Relaxed point defects in Ge3Sn7O20 (Cmmm)

Each is one defect in a periodic cell, named by the atoms that it adds and removes. Nearby atoms may have rearranged, and its site needn't be the most stable one. Unless it was free, the lattice is the bulk crystal's, which may come from another functional.

Ge in place of one O atom (Ge13O79Sn28, charge +2), loosely relaxed in r2SCAN:
120
Lattice="6.5925 -6.5802 0 -6.5925 -6.5802 0 0 0 -15.5043" pbc="T T T"
O 4.66 -6.552 -15.501
O -3.326 -8.612 -14.089
O 3.382 -8.626 -14.093
O -0.009 -5.343 -14.088
O -3.272 -4.54 -14.09
O 3.214 -4.533 -14.079
O 0.001 -1.283 -14.09
O 0.005 -11.955 -14.027
Sn -0.019 -9.889 -14.022
O -0.063 -7.826 -14.038
Sn -3.324 -6.571 -13.987
Sn 3.268 -6.58 -13.987
Sn 0.01 -3.318 -14.016
O -1.353 -10.06 -12.456
O 1.39 -9.703 -12.539
Sn -0.028 -6.521 -12.464
Sn -3.185 -3.312 -12.492
Sn 3.225 -3.244 -12.489
Sn -0.029 -0.132 -12.461
O 4.5 -6.687 -12.311
O -2.091 -6.568 -12.32
O -4.581 -6.541 -12.301
O 2.043 -6.508 -12.304
O 1.234 -3.361 -12.323
O -1.196 -3.275 -12.33
Ge -0.968 -11.039 -10.859
Ge 0.718 -9.496 -10.855
O 3.117 -8.568 -10.884
O -3.304 -8.514 -10.893
O 0.032 -7.837 -10.89
Ge 3.242 -6.673 -10.861
Ge -3.315 -6.562 -10.868
O -0.054 -5.206 -10.89
O 3.597 -4.658 -10.881
O -3.362 -4.621 -10.886
Ge 0.017 -3.339 -10.87
O 0.033 -1.439 -10.894
O 4.503 -6.667 -9.421
O -2.092 -6.573 -9.419
O -4.575 -6.543 -9.437
O 2.037 -6.533 -9.423
O 1.225 -3.356 -9.418
O -1.188 -3.279 -9.412
O -1.371 -10.053 -9.264
Sn -0.034 -6.519 -9.325
Sn -3.174 -3.312 -9.294
Sn 3.21 -3.236 -9.302
Sn -0.022 -0.131 -9.338
O 1.405 -9.689 -9.17
O 0.015 -11.926 -7.791
O -0.092 -7.858 -7.774
Sn -0.024 -9.89 -7.689
O -3.348 -8.58 -7.72
O 3.431 -8.59 -7.719
Sn -3.322 -6.569 -7.722
Sn 3.267 -6.579 -7.72
O -0.014 -5.318 -7.719
O -3.244 -4.568 -7.719
O 3.183 -4.562 -7.735
Sn 0.006 -3.317 -7.693
O 0.019 -1.309 -7.727
O -1.262 -9.902 -6.075
O 1.236 -9.866 -6.084
Sn 3.296 -9.861 -6.113
O -4.559 -6.574 -6.087
O -2.072 -6.596 -6.084
Sn -0.025 -6.616 -6.117
O 2.03 -6.633 -6.088
Sn 6.578 -6.581 -6.123
O 4.528 -6.541 -6.091
O -1.244 -3.312 -6.072
O 1.237 -3.29 -6.068
Sn 3.28 -3.306 -6.111
O 0.002 -11.792 -4.612
Ge -0.007 -9.885 -4.617
O -3.303 -8.505 -4.612
O 3.304 -8.498 -4.604
O -0.026 -7.976 -4.605
Ge -3.309 -6.585 -4.629
Ge 3.283 -6.588 -4.624
O 0.001 -5.226 -4.617
O -3.313 -4.668 -4.615
O 3.263 -4.678 -4.607
Ge -0.011 -3.304 -4.624
O -0.023 -1.379 -4.617
O -1.256 -9.896 -3.183
O 1.237 -9.872 -3.182
O -4.553 -6.593 -3.183
O -2.066 -6.58 -3.183
O 2.039 -6.604 -3.179
O 4.528 -6.574 -3.179
O -1.253 -3.311 -3.187
O 1.232 -3.291 -3.185
Sn -0.012 -6.588 -3.08
Sn -3.303 -3.303 -3.082
Sn 3.284 -3.298 -3.081
Sn -0.013 -0.013 -3.082
Sn -0.009 -9.882 -1.566
Sn -3.31 -6.588 -1.556
Sn 3.283 -6.59 -1.552
Sn -0.014 -3.303 -1.567
O -3.299 -8.639 -1.454
O 3.305 -8.636 -1.457
O -0.032 -7.839 -1.451
O -3.312 -4.537 -1.451
O 3.268 -4.544 -1.456
O -0.002 -11.926 -1.45
O -0.001 -5.357 -1.446
O -0.025 -1.247 -1.448
O -1.392 -9.899 -0.018
O 1.366 -9.867 -0.015
O -4.688 -6.582 -0.008
O -1.943 -6.587 -0.006
Ge -0.028 -6.608 -0.025
O 1.899 -6.628 -0.002
Ge 6.579 -6.583 -0.028
Ge -3.293 -3.288 -0.033
O -1.369 -3.318 -0.022
O 1.365 -3.285 -0.029
Ge 3.278 -3.305 -0.036

Ge in place of one O atom (Ge13O79Sn28, charge +4), loosely relaxed in r2SCAN:
120
Lattice="6.5925 -6.5802 0 -6.5925 -6.5802 0 0 0 -15.5043" pbc="T T T"
O -3.406 -8.612 -14.173
O 0.164 -1.203 -14.214
O 0.038 -11.907 -14.079
O 3.281 -8.639 -14.052
O -0.015 -7.792 -14.053
O -0.011 -5.357 -14.063
O -3.336 -4.513 -14.08
O 3.296 -4.541 -14.047
Sn 0.044 -9.819 -13.924
Sn 3.209 -6.61 -13.905
Sn -3.1 -6.491 -13.871
Sn -0.116 -3.358 -13.91
Sn 3.266 -9.85 -12.38
O -1.264 -9.838 -12.364
Sn -6.551 -6.562 -12.394
O -4.492 -6.591 -12.385
Sn 0.042 -6.582 -12.372
O 4.57 -6.601 -12.381
O 1.215 -3.254 -12.377
Sn 3.27 -3.284 -12.393
O 1.234 -9.864 -12.309
O -1.992 -6.584 -12.258
O 2.061 -6.569 -12.285
O -1.28 -3.254 -12.305
O 0.005 -11.773 -10.905
O -3.307 -8.488 -10.9
O 3.299 -8.481 -10.882
O 0.009 -7.949 -10.875
O 0.014 -5.18 -10.895
O -3.299 -4.667 -10.898
O 3.308 -4.661 -10.903
O 0.025 -1.356 -10.906
Ge -0.015 -9.855 -10.836
Ge -3.294 -6.577 -10.816
Ge 3.331 -6.575 -10.83
Ge 0.007 -3.271 -10.833
Sn 0.007 -13.142 -9.351
Sn -3.292 -9.868 -9.352
O -1.245 -9.867 -9.415
O 1.244 -9.871 -9.419
Sn 3.297 -9.866 -9.351
O -4.537 -6.573 -9.414
O -2.044 -6.576 -9.412
O 2.066 -6.561 -9.418
O 4.556 -6.568 -9.414
O -1.24 -3.267 -9.419
O 1.251 -3.273 -9.42
Sn 0.013 -6.56 -9.349
O 0.007 -11.873 -7.753
Sn 0.012 -9.854 -7.754
O -3.294 -8.593 -7.754
O 3.299 -8.592 -7.754
O 0.011 -7.836 -7.754
Sn -3.282 -6.576 -7.754
Sn 3.295 -6.574 -7.754
O 0.004 -5.287 -7.754
O -3.286 -4.558 -7.754
O 3.302 -4.557 -7.754
Sn 0.003 -3.269 -7.755
O 0.011 -1.255 -7.754
Sn 0.007 -13.142 -6.156
Sn -3.293 -9.868 -6.157
Sn 3.297 -9.866 -6.157
Sn 0.013 -6.56 -6.158
O -1.246 -9.866 -6.093
O 1.244 -9.873 -6.088
O -4.538 -6.572 -6.094
O -2.044 -6.578 -6.096
O 2.066 -6.561 -6.09
O 4.555 -6.57 -6.094
O -1.24 -3.267 -6.09
O 1.251 -3.274 -6.089
Ge -0.015 -9.856 -4.672
Ge -3.296 -6.577 -4.692
Ge 3.329 -6.576 -4.678
Ge 0.006 -3.273 -4.676
O 0.003 -11.774 -4.601
O -3.309 -8.489 -4.607
O 3.297 -8.481 -4.626
O 0.01 -7.951 -4.632
O 0.011 -5.181 -4.614
O -3.299 -4.667 -4.61
O 3.309 -4.662 -4.606
O 0.026 -1.357 -4.602
O 1.233 -9.867 -3.198
O -1.994 -6.585 -3.248
O 2.06 -6.568 -3.222
O -1.281 -3.256 -3.205
O -1.264 -9.84 -3.143
Sn 3.265 -9.85 -3.127
Sn -6.553 -6.564 -3.112
O -4.493 -6.59 -3.123
Sn 0.041 -6.582 -3.136
O 4.569 -6.601 -3.128
O 1.214 -3.259 -3.133
Sn 3.269 -3.288 -3.117
Sn 0.044 -9.821 -1.583
Sn 3.208 -6.611 -1.602
Sn -3.104 -6.488 -1.635
Sn -0.119 -3.359 -1.599
O 3.282 -8.639 -1.455
O -0.014 -7.793 -1.455
O 3.297 -4.541 -1.46
O 0.04 -11.912 -1.425
O -0.011 -5.358 -1.445
O -3.334 -4.511 -1.428
O -3.405 -8.616 -1.338
O 0.161 -1.209 -1.302
Ge -3.089 -10.054 -0.001
O -1.294 -9.913 -0.002
O 1.358 -9.846 -0.001
Ge 3.254 -9.833 -0.001
Ge -4.855 -7.95 -0.009
O -1.908 -6.575 -0.002
Ge 0.04 -6.592 -0.002
O 1.915 -6.559 -0.001
O 4.501 -6.574 -0.002
Ge 6.228 -6.368 0.002
O -1.395 -3.26 -0.001
O 1.334 -3.182 -0.003

Ge in place of one O atom (Ge13O79Sn28, charge +3, atomic moments summing to 0.8 μB), loosely relaxed in r2SCAN:
120
Lattice="6.5925 -6.5802 0 -6.5925 -6.5802 0 0 0 -15.5043" pbc="T T T"
O 1.899 -6.593 -15.496
O 4.651 -6.6 -15.497
O -3.353 -8.617 -14.091
O 3.31 -8.64 -14.064
O -0.047 -5.331 -14.092
O -3.223 -4.561 -14.115
O 3.277 -4.533 -14.053
O 0.029 -1.28 -14.096
O -0.063 -11.953 -14.022
Sn -0.033 -9.884 -14.02
O -0.01 -7.824 -14.014
Sn -3.325 -6.585 -13.996
Sn 3.269 -6.587 -13.983
Sn 0.009 -3.308 -14.022
O 1.368 -9.928 -12.51
Sn -0.049 -6.487 -12.468
Sn -3.167 -3.371 -12.516
Sn 3.226 -3.227 -12.487
Sn -0.019 -0.129 -12.48
O -1.317 -9.944 -12.386
O 4.499 -6.728 -12.277
O -2.099 -6.598 -12.323
O -4.581 -6.5 -12.303
O 2.035 -6.484 -12.298
O 1.231 -3.375 -12.322
O -1.195 -3.194 -12.317
Ge -0.977 -10.969 -10.864
Ge 0.987 -9.302 -10.859
O 2.888 -8.609 -10.882
O -3.356 -8.506 -10.892
O 0.028 -7.816 -10.893
Ge -3.32 -6.573 -10.866
Ge 3.229 -6.622 -10.862
O -0.098 -5.18 -10.89
O -3.277 -4.632 -10.886
O 3.623 -4.647 -10.883
Ge 0.028 -3.31 -10.868
O 0.086 -1.39 -10.891
O 4.504 -6.711 -9.458
O -2.099 -6.607 -9.415
O -4.577 -6.499 -9.43
O 2.03 -6.503 -9.431
O 1.229 -3.375 -9.417
O -1.185 -3.194 -9.421
O -1.324 -9.935 -9.347
Sn -0.054 -6.486 -9.322
Sn -3.155 -3.37 -9.271
Sn 3.219 -3.22 -9.303
Sn -0.013 -0.127 -9.314
O 1.383 -9.913 -9.204
O -0.076 -11.924 -7.792
O -0.019 -7.857 -7.8
O 3.272 -4.563 -7.762
Sn -0.038 -9.887 -7.691
O -3.369 -8.589 -7.717
O 3.342 -8.605 -7.749
Sn -3.32 -6.585 -7.71
Sn 3.273 -6.584 -7.724
O -0.053 -5.306 -7.716
O -3.18 -4.588 -7.694
Sn 0.01 -3.309 -7.685
O 0.05 -1.306 -7.717
O -1.264 -9.87 -6.079
O 1.232 -9.903 -6.095
Sn 3.291 -9.859 -6.106
O -2.067 -6.639 -6.085
Sn -0.02 -6.623 -6.118
O 2.032 -6.599 -6.099
O 4.524 -6.59 -6.096
Sn 6.572 -6.58 -6.111
O -4.564 -6.55 -6.09
O -1.247 -3.271 -6.076
O 1.242 -3.326 -6.072
Sn 3.282 -3.317 -6.109
O -0.031 -11.792 -4.61
Ge -0.007 -9.886 -4.616
O -3.332 -8.511 -4.614
O 3.269 -8.501 -4.603
O 0.007 -7.98 -4.608
Ge -3.309 -6.592 -4.626
Ge 3.281 -6.592 -4.623
O -0.028 -5.228 -4.623
O -3.288 -4.674 -4.618
O 3.294 -4.685 -4.608
Ge -0.012 -3.307 -4.622
O 0.004 -1.384 -4.615
O -1.257 -9.872 -3.183
O 1.237 -9.902 -3.184
O -4.554 -6.573 -3.183
O -2.066 -6.608 -3.182
O 2.036 -6.581 -3.181
O 4.525 -6.604 -3.179
O -1.256 -3.293 -3.186
O 1.23 -3.321 -3.184
Sn -0.015 -6.589 -3.08
Sn -3.305 -3.312 -3.081
Sn 3.283 -3.302 -3.08
Sn -0.015 -0.017 -3.08
Sn -0.009 -9.884 -1.567
Sn -3.312 -6.593 -1.557
Sn 3.277 -6.593 -1.554
Sn -0.015 -3.306 -1.568
O -3.328 -8.643 -1.451
O 3.266 -8.639 -1.456
O 3.296 -4.549 -1.452
O -0.038 -11.927 -1.448
O 0.002 -7.842 -1.449
O -0.029 -5.359 -1.443
O -3.29 -4.542 -1.449
O -0.001 -1.252 -1.447
O -1.395 -9.867 -0.014
O 1.36 -9.904 -0.005
Ge 3.291 -9.869 -0.042
O -4.696 -6.553 -0.004
O -1.939 -6.633 -0.005
Ge -0.025 -6.612 -0.029
Ge 6.57 -6.584 -0.036
O -1.376 -3.272 -0.018
O 1.368 -3.324 -0.023
Ge 3.279 -3.312 -0.038

Sn in place of one O atom (Ge12O79Sn29, charge +2), loosely relaxed in r2SCAN:
120
Lattice="6.5925 -6.5802 0 -6.5925 -6.5802 0 0 0 -15.5043" pbc="T T T"
O -3.338 -8.598 -14.112
O 3.416 -8.616 -14.088
O -0.075 -7.828 -14.056
O 0.008 -5.359 -14.09
O -3.293 -4.533 -14.092
O 3.19 -4.523 -14.081
O -0.022 -1.304 -14.109
O 0.026 -11.969 -14.019
Sn -0.023 -9.894 -14.025
Sn -3.305 -6.563 -13.998
Sn 3.28 -6.568 -13.993
Sn -0.002 -3.341 -14.027
O -1.382 -10.012 -12.51
O 1.388 -9.641 -12.539
Sn -0.027 -6.545 -12.469
Sn -3.198 -3.311 -12.491
Sn 3.203 -3.209 -12.502
Sn 0.027 -0.195 -12.472
O -4.545 -6.583 -12.309
O 2.038 -6.563 -12.322
O 4.512 -6.571 -12.291
O -2.077 -6.538 -12.325
O -1.206 -3.34 -12.338
O 1.216 -3.329 -12.337
Sn -1.033 -11.244 -10.854
Ge 0.673 -9.511 -10.85
O 3.213 -8.558 -10.886
O -3.283 -8.498 -10.89
O 0.013 -7.84 -10.888
Ge 3.194 -6.689 -10.865
Ge -3.289 -6.562 -10.868
O 0.009 -5.229 -10.887
O -3.399 -4.624 -10.886
O 3.437 -4.629 -10.882
Ge 0.005 -3.378 -10.871
O -0.015 -1.498 -10.898
O 4.526 -6.545 -9.451
O -4.538 -6.587 -9.428
O 2.038 -6.584 -9.408
O -2.077 -6.539 -9.413
O -1.197 -3.341 -9.403
O 1.208 -3.313 -9.405
Sn -0.03 -6.544 -9.316
Sn -3.183 -3.309 -9.297
Sn 3.19 -3.2 -9.286
Sn 0.044 -0.219 -9.325
O -1.403 -10.017 -9.194
O 1.41 -9.615 -9.163
O 0.048 -11.942 -7.809
O -0.111 -7.86 -7.755
Sn -0.023 -9.896 -7.683
O -3.363 -8.562 -7.696
O 3.489 -8.572 -7.729
Sn -3.298 -6.557 -7.708
Sn 3.284 -6.561 -7.718
O 0.013 -5.333 -7.717
O -3.275 -4.556 -7.717
O 3.143 -4.552 -7.732
Sn -0.001 -3.341 -7.681
O -0.011 -1.333 -7.697
Sn -0.006 -13.145 -6.118
O -1.261 -9.919 -6.067
O 1.239 -9.855 -6.081
Sn 3.296 -9.844 -6.115
O -4.553 -6.57 -6.084
O -2.062 -6.575 -6.074
Sn -0.012 -6.622 -6.11
O 2.042 -6.646 -6.089
O 4.537 -6.516 -6.09
O -1.248 -3.335 -6.064
O 1.234 -3.288 -6.061
Sn 3.279 -3.303 -6.106
O 0.013 -11.787 -4.605
Ge -0.008 -9.883 -4.614
O -3.295 -8.498 -4.611
O 3.318 -8.491 -4.604
O -0.029 -7.977 -4.6
Ge -3.307 -6.576 -4.626
Ge 3.288 -6.582 -4.623
O 0.015 -5.228 -4.614
O -3.32 -4.659 -4.618
O 3.256 -4.675 -4.604
Ge -0.009 -3.303 -4.622
O -0.03 -1.375 -4.622
O -1.256 -9.898 -3.182
O 1.239 -9.863 -3.182
O -4.552 -6.593 -3.185
O -2.064 -6.569 -3.182
O 2.042 -6.609 -3.181
O 4.532 -6.565 -3.18
O -1.253 -3.315 -3.188
O 1.233 -3.28 -3.186
Sn -0.01 -6.586 -3.077
Sn -3.303 -3.301 -3.081
Sn 3.285 -3.292 -3.082
Sn -0.011 -0.015 -3.082
Sn -0.008 -9.881 -1.567
Sn -3.313 -6.584 -1.56
Sn 3.285 -6.586 -1.555
Sn -0.012 -3.301 -1.571
O 0.009 -11.923 -1.454
O -3.298 -8.634 -1.456
O 3.313 -8.631 -1.458
O -0.031 -7.839 -1.455
O -3.323 -4.534 -1.453
O 3.259 -4.542 -1.461
O 0.012 -5.356 -1.447
O -0.031 -1.246 -1.449
O -1.394 -9.911 -0.028
O 1.367 -9.857 -0.014
Ge 3.298 -9.861 -0.036
O -4.687 -6.584 -0.008
O -1.938 -6.573 -0.017
Ge -0.019 -6.613 -0.032
O 1.907 -6.636 -0.003
Ge 6.583 -6.576 -0.033
O 4.666 -6.534 -0.001
O -1.375 -3.337 -0.031
O 1.359 -3.284 -0.035
Ge 3.274 -3.304 -0.042

Sn in place of one O atom (Ge12O79Sn29, charge +4), loosely relaxed in r2SCAN:
120
Lattice="6.5925 -6.5802 0 -6.5925 -6.5802 0 0 0 -15.5043" pbc="T T T"
O 0.047 -1.2 -14.172
O 0.028 -11.9 -14.07
O -3.323 -8.634 -14.147
O 3.278 -8.629 -14.051
O -3.323 -4.493 -14.07
O -0.015 -7.796 -14.048
O -0.038 -5.369 -14.048
O 3.297 -4.549 -14.039
Sn 0.05 -9.816 -13.918
Sn 3.192 -6.608 -13.895
Sn -0.124 -3.369 -13.91
Sn -3.043 -6.454 -13.846
O -1.254 -9.845 -12.353
Sn 3.27 -9.837 -12.373
Sn -6.561 -6.57 -12.388
O -4.486 -6.6 -12.395
Sn 0.049 -6.589 -12.36
O 4.558 -6.595 -12.369
Sn 3.279 -3.283 -12.388
O 1.218 -3.249 -12.381
O 1.24 -9.862 -12.306
O 2.058 -6.572 -12.273
O -1.279 -3.265 -12.297
O -1.978 -6.587 -12.225
O 0.012 -11.777 -10.904
O -3.309 -8.489 -10.893
O 3.301 -8.478 -10.873
O 0.014 -7.954 -10.866
O 0.023 -5.181 -10.89
O -3.306 -4.669 -10.899
O 3.305 -4.659 -10.9
O 0.026 -1.359 -10.9
Ge -0.012 -9.86 -10.832
Ge -3.303 -6.58 -10.807
Ge 3.334 -6.571 -10.823
Ge 0.01 -3.274 -10.832
O -1.244 -9.872 -9.414
O 1.246 -9.877 -9.416
O -4.54 -6.574 -9.408
O -2.044 -6.574 -9.41
O 2.066 -6.56 -9.415
O 4.558 -6.565 -9.409
O -1.239 -3.272 -9.419
O 1.252 -3.272 -9.417
Sn 0.006 -13.142 -9.35
Sn -3.292 -9.87 -9.349
Sn 0.013 -6.56 -9.346
Sn -3.294 -3.29 -9.349
O 0.007 -11.873 -7.754
Sn 0.012 -9.854 -7.755
O -3.29 -8.593 -7.754
O 3.3 -8.595 -7.754
O 0.01 -7.837 -7.754
Sn -3.277 -6.578 -7.754
Sn 3.294 -6.577 -7.754
O 0.003 -5.287 -7.754
O -3.284 -4.561 -7.753
O 3.301 -4.559 -7.753
Sn 0.002 -3.269 -7.755
O 0.007 -1.256 -7.754
Sn 0.006 -13.143 -6.159
Sn -3.292 -9.868 -6.159
Sn 0.013 -6.56 -6.162
Sn -3.294 -3.289 -6.158
O -1.244 -9.871 -6.094
O 1.246 -9.876 -6.091
O -4.54 -6.574 -6.101
O -2.045 -6.575 -6.097
O 2.066 -6.56 -6.092
O 4.557 -6.566 -6.098
O -1.239 -3.27 -6.09
O 1.252 -3.272 -6.091
Ge -0.012 -9.86 -4.675
Ge -3.304 -6.579 -4.701
Ge 3.333 -6.571 -4.684
Ge 0.01 -3.274 -4.677
O 0.01 -11.778 -4.603
O -3.309 -8.488 -4.613
O 3.3 -8.478 -4.634
O 0.014 -7.954 -4.64
O 0.022 -5.181 -4.618
O -3.306 -4.668 -4.609
O 3.305 -4.658 -4.609
O 0.025 -1.359 -4.607
O -1.978 -6.584 -3.282
O 1.239 -9.863 -3.201
O -1.254 -9.844 -3.154
O 2.057 -6.57 -3.234
O -1.279 -3.266 -3.212
Sn 3.27 -9.837 -3.134
Sn -6.563 -6.57 -3.118
O -4.487 -6.597 -3.114
Sn 0.049 -6.588 -3.147
O 4.556 -6.594 -3.139
O 1.217 -3.252 -3.128
Sn 3.278 -3.283 -3.119
Sn -3.047 -6.455 -1.661
Sn 0.049 -9.817 -1.588
Sn 3.191 -6.608 -1.611
Sn -0.124 -3.369 -1.597
O 3.278 -8.628 -1.457
O -0.015 -7.795 -1.459
O -0.034 -5.369 -1.459
O 3.297 -4.548 -1.468
O 0.024 -11.902 -1.436
O -3.323 -8.634 -1.363
O -3.322 -4.493 -1.437
O 0.048 -1.203 -1.338
Ge -3.078 -10.072 0
O -1.278 -9.956 -0.001
O 1.363 -9.85 -0.002
Ge 3.257 -9.821 -0.002
Sn -4.845 -7.84 -0.002
O -1.887 -6.572 -0.003
Ge 0.04 -6.593 -0.002
O 1.9 -6.553 -0.001
O 4.453 -6.553 -0.001
Ge 6.159 -6.311 0.001
O -1.404 -3.273 -0.002
O 1.317 -3.244 -0.001

Sn in place of one O atom (Ge12O79Sn29, charge +3, atomic moments summing to 0.8 μB), loosely relaxed in r2SCAN:
120
Lattice="6.5925 -6.5802 0 -6.5925 -6.5802 0 0 0 -15.5043" pbc="T T T"
O -3.354 -8.621 -14.132
O 3.274 -8.631 -14.053
O 0.016 -7.774 -14.051
O -3.317 -4.508 -14.069
O 0.009 -5.356 -14.045
O 3.302 -4.534 -14.05
O 0.082 -1.317 -13.972
O -0.09 -11.818 -13.935
Sn 0.034 -9.772 -13.905
Sn 3.237 -6.598 -13.902
Sn -3.056 -6.49 -13.869
Sn -0.116 -3.366 -13.888
Sn 3.27 -9.85 -12.379
Sn -6.562 -6.598 -12.364
O -4.483 -6.576 -12.375
Sn 0.056 -6.577 -12.364
Sn 3.272 -3.283 -12.391
O -1.262 -9.796 -12.329
O 1.24 -9.846 -12.297
O 2.068 -6.569 -12.285
O 4.555 -6.608 -12.341
O -1.284 -3.309 -12.27
O 1.224 -3.322 -12.332
O -1.975 -6.583 -12.242
O 0.003 -11.781 -10.891
O -3.319 -8.487 -10.888
O 3.298 -8.487 -10.87
O 0.025 -7.949 -10.864
O 0.017 -5.2 -10.868
O -3.309 -4.669 -10.887
O 3.323 -4.662 -10.892
O 0.027 -1.38 -10.868
Ge -0.012 -9.858 -10.833
Ge -3.3 -6.577 -10.818
Ge 3.33 -6.577 -10.827
Ge 0.011 -3.295 -10.822
O -1.242 -9.863 -9.41
O 1.245 -9.877 -9.413
O -4.539 -6.573 -9.408
O -2.047 -6.582 -9.409
O 2.068 -6.564 -9.412
O 4.556 -6.577 -9.407
O -1.239 -3.287 -9.407
O 1.254 -3.293 -9.405
Sn 0.007 -13.149 -9.343
Sn -3.291 -9.871 -9.349
Sn 0.011 -6.573 -9.342
Sn -3.294 -3.293 -9.348
O 0.003 -11.878 -7.754
Sn 0.012 -9.862 -7.754
O -3.292 -8.597 -7.754
O 3.299 -8.597 -7.754
O 0.012 -7.848 -7.754
Sn -3.282 -6.581 -7.754
Sn 3.298 -6.579 -7.754
O 0.003 -5.3 -7.754
O -3.291 -4.565 -7.754
O 3.314 -4.562 -7.754
Sn 0.004 -3.281 -7.754
O 0.01 -1.265 -7.753
Sn 0.007 -13.148 -6.164
Sn -3.291 -9.871 -6.158
Sn 0.012 -6.573 -6.165
Sn -3.294 -3.292 -6.16
O -1.242 -9.862 -6.098
O 1.245 -9.877 -6.095
O -4.539 -6.573 -6.1
O -2.047 -6.582 -6.099
O 2.068 -6.564 -6.096
O 4.556 -6.576 -6.101
O -1.239 -3.287 -6.1
O 1.254 -3.292 -6.103
Ge -0.012 -9.858 -4.675
Ge -3.3 -6.576 -4.69
Ge 3.331 -6.577 -4.68
Ge 0.011 -3.295 -4.685
O 0.003 -11.781 -4.616
O -3.319 -8.487 -4.62
O 3.299 -8.487 -4.637
O 0.025 -7.949 -4.643
O 0.018 -5.199 -4.639
O -3.31 -4.669 -4.62
O 3.323 -4.661 -4.615
O 0.027 -1.379 -4.639
O -1.974 -6.583 -3.267
O -1.262 -9.795 -3.179
O 1.24 -9.846 -3.211
O 2.069 -6.569 -3.222
O 4.556 -6.608 -3.167
O -1.284 -3.309 -3.237
O 1.224 -3.32 -3.175
Sn 3.27 -9.85 -3.128
Sn -6.561 -6.598 -3.143
O -4.483 -6.577 -3.132
Sn 0.057 -6.576 -3.144
Sn 3.272 -3.283 -3.117
O -0.09 -11.818 -1.573
Sn 0.033 -9.772 -1.602
Sn 3.238 -6.598 -1.605
Sn -3.055 -6.491 -1.639
Sn -0.116 -3.365 -1.619
O 3.274 -8.632 -1.454
O 0.015 -7.774 -1.457
O 0.008 -5.356 -1.463
O 3.302 -4.533 -1.458
O 0.081 -1.316 -1.534
O -3.355 -8.618 -1.375
O -3.318 -4.508 -1.439
Ge -0.375 -12.652 -0.002
Ge -3.133 -10.007 -0.001
O -1.301 -9.926 -0.002
O 1.349 -9.893 -0.002
Ge 3.269 -9.835 -0.001
Sn -5.051 -7.756 -0.001
O -1.845 -6.564 -0.002
Ge 0.07 -6.564 -0.002
O 1.936 -6.553 -0.002
O 4.529 -6.55 -0.002
O -1.394 -3.284 -0.002
O 1.32 -3.211 -0.002
